Relaxed point defects in YAgSn (P-62m)

Each is one defect in a periodic cell, named by the atoms that it adds and removes. Nearby atoms may have rearranged, and its site needn't be the most stable one. Unless it was free, the lattice is the bulk crystal's, which may come from another functional.

One Y vacancy (Ag18Sn18Y17), relaxed in r2SCAN:
53
Lattice="3.7008 -6.4099 8.9487 -7.4015 0 8.9487 0 0 -26.846" pbc="T T T"
Ag 0.9 -1.577 -24.572
Sn -0.014 0 -22.372
Ag -1.818 0 -20.137
Y 2.14 -3.723 -17.899
Y -1.604 -2.641 -17.903
Sn -7.216 0 -17.897
Sn -0.016 -4.275 -15.682
Sn -3.696 -2.076 -15.685
Ag 0.911 -1.588 -15.658
Ag -1.789 0 -15.637
Y 2.093 -3.676 -13.404
Y -1.574 -2.74 -13.424
Y -4.238 0 -13.422
Ag -2.814 -4.833 -11.239
Sn -0.016 -4.334 -11.161
Sn -3.697 -2.138 -11.179
Ag -6.48 -1.582 -11.193
Ag 0.889 -1.605 -11.176
Ag -1.816 0 -11.211
Y 2.097 -3.769 -8.954
Y -4.201 0 -8.952
Sn -0.041 0 -8.951
Y -1.586 -2.854 -8.944
Sn -7.339 0 -8.95
Ag -2.8 -4.833 -6.675
Sn 0.005 -4.334 -6.736
Sn -3.711 -2.141 -6.709
Ag 0.882 -1.598 -6.706
Ag -1.837 0 -6.727
Y -1.58 -2.775 -4.494
Sn -7.363 0 -4.458
Y -4.212 0 -4.468
Sn -0.054 0 -4.487
Ag 0.887 -1.577 -2.291
Ag -2.78 -4.828 -2.244
Sn 0.004 -4.272 -2.23
Sn -3.708 -2.14 -2.229
Ag -1.801 0 -2.148
Y -1.561 -2.687 -0.002
Y -4.281 0 -0.004
Ag -2.79 -4.822 2.239
Sn -0.01 -4.269 2.24
Sn -3.717 -2.135 2.215
Ag -1.808 0 2.182
Y -5.275 -3.67 4.473
Y -1.607 -2.734 4.493
Y -4.267 0 4.467
Ag -2.812 -4.805 6.722
Sn -0.007 -4.27 6.72
Sn -3.717 -2.076 6.737
Y -5.287 -3.556 8.953
Ag -2.819 -4.812 11.192
Y -5.281 -3.634 13.403

One Ag vacancy (Ag17Sn18Y18), relaxed in r2SCAN:
53
Lattice="3.7008 -6.4099 8.9487 -7.4015 0 8.9487 0 0 -26.846" pbc="T T T"
Ag -1.814 0 -24.594
Ag -1.826 0 -20.156
Y 2.111 -3.685 -17.891
Y -1.593 -2.775 -17.904
Sn -7.383 0 -17.88
Y -4.172 0 -17.859
Sn -0.143 0 -17.803
Sn -0.014 -4.28 -15.656
Sn -3.667 -2.11 -15.661
Ag -6.476 -1.598 -15.655
Ag 0.896 -1.577 -15.655
Y -4.163 0 -13.459
Sn -0.138 0 -13.502
Y 2.114 -3.691 -13.422
Y -1.595 -2.764 -13.412
Sn -7.358 0 -13.421
Ag -2.796 -4.834 -11.171
Sn -0.006 -4.264 -11.177
Sn -3.718 -2.137 -11.176
Ag -1.845 0 -11.151
Ag -6.505 -1.544 -11.121
Y -1.59 -2.729 -8.928
Y -4.336 0 -8.945
Ag -2.775 -4.812 -6.707
Sn 0.034 -4.3 -6.712
Sn -3.727 -2.13 -6.708
Ag 0.879 -1.581 -6.709
Ag -1.85 0 -6.718
Y 2.106 -3.646 -4.464
Y -1.588 -2.746 -4.492
Y -4.325 0 -4.473
Sn -0.01 0 -4.471
Ag -6.499 -1.543 -2.301
Ag -2.804 -4.866 -2.173
Sn -0.017 -4.273 -2.227
Sn -3.702 -2.143 -2.249
Ag 0.904 -1.575 -2.223
Ag -1.828 0 -2.238
Y 2.111 -3.681 0.021
Y -5.294 -3.635 -0.007
Y -1.59 -2.725 0.006
Sn -7.388 0 -0.008
Y -4.24 0 -0.005
Ag -2.805 -4.833 2.243
Sn -0.026 -4.28 2.241
Sn -3.715 -2.13 2.241
Y 2.113 -3.664 4.457
Y -1.587 -2.719 4.475
Y -4.257 0 4.487
Ag -2.798 -4.867 6.648
Sn -0.001 -4.266 6.7
Sn -3.707 -2.146 6.72
Ag -2.821 -4.829 11.188

One Sn vacancy (Ag18Sn17Y18), relaxed in r2SCAN:
53
Lattice="3.7008 -6.4099 8.9487 -7.4015 0 8.9487 0 0 -26.846" pbc="T T T"
Ag 0.867 -1.501 -24.733
Ag -1.734 0 -24.733
Sn 0 0 -22.415
Ag 0.924 -1.6 -20.135
Ag -1.848 0 -20.135
Y 2.239 -3.878 -17.895
Y -1.56 -2.701 -17.903
Y -4.478 0 -17.895
Sn 0 0 -17.924
Sn 0.02 -4.28 -15.672
Sn -3.717 -2.123 -15.672
Ag 0.918 -1.59 -15.691
Ag -1.837 0 -15.691
Y 2.114 -3.662 -13.397
Y -1.573 -2.724 -13.443
Y -4.228 0 -13.397
Sn 0 0 -13.439
Sn -0.024 -4.277 -11.171
Sn -3.692 -2.159 -11.171
Ag 0.909 -1.575 -11.178
Ag -1.818 0 -11.178
Ag -2.833 -4.907 -11.061
Y 2.141 -3.708 -8.954
Y -4.282 0 -8.954
Y -1.558 -2.698 -8.939
Sn 0 0 -8.917
Ag -2.834 -4.908 -6.836
Sn -0.016 -4.287 -6.723
Sn -3.705 -2.158 -6.723
Ag 0.917 -1.588 -6.682
Ag -1.833 0 -6.682
Y 2.128 -3.686 -4.495
Y -1.582 -2.74 -4.475
Y -4.256 0 -4.495
Sn 0 0 -4.413
Ag -2.777 -4.81 -2.238
Sn 0.009 -4.251 -2.222
Sn -3.686 -2.118 -2.222
Ag 0.867 -1.503 -2.112
Ag -1.735 0 -2.112
Y 2.143 -3.712 0.01
Y -1.462 -2.532 0.002
Y -4.286 0 0.01
Ag -2.782 -4.819 2.206
Sn -0.004 -4.252 2.226
Sn -3.68 -2.129 2.226
Y 2.119 -3.67 4.474
Y -1.587 -2.748 4.501
Y -4.237 0 4.474
Ag -2.792 -4.835 6.72
Sn 0.015 -4.292 6.726
Sn -3.725 -2.133 6.726
Ag -2.784 -4.822 11.215
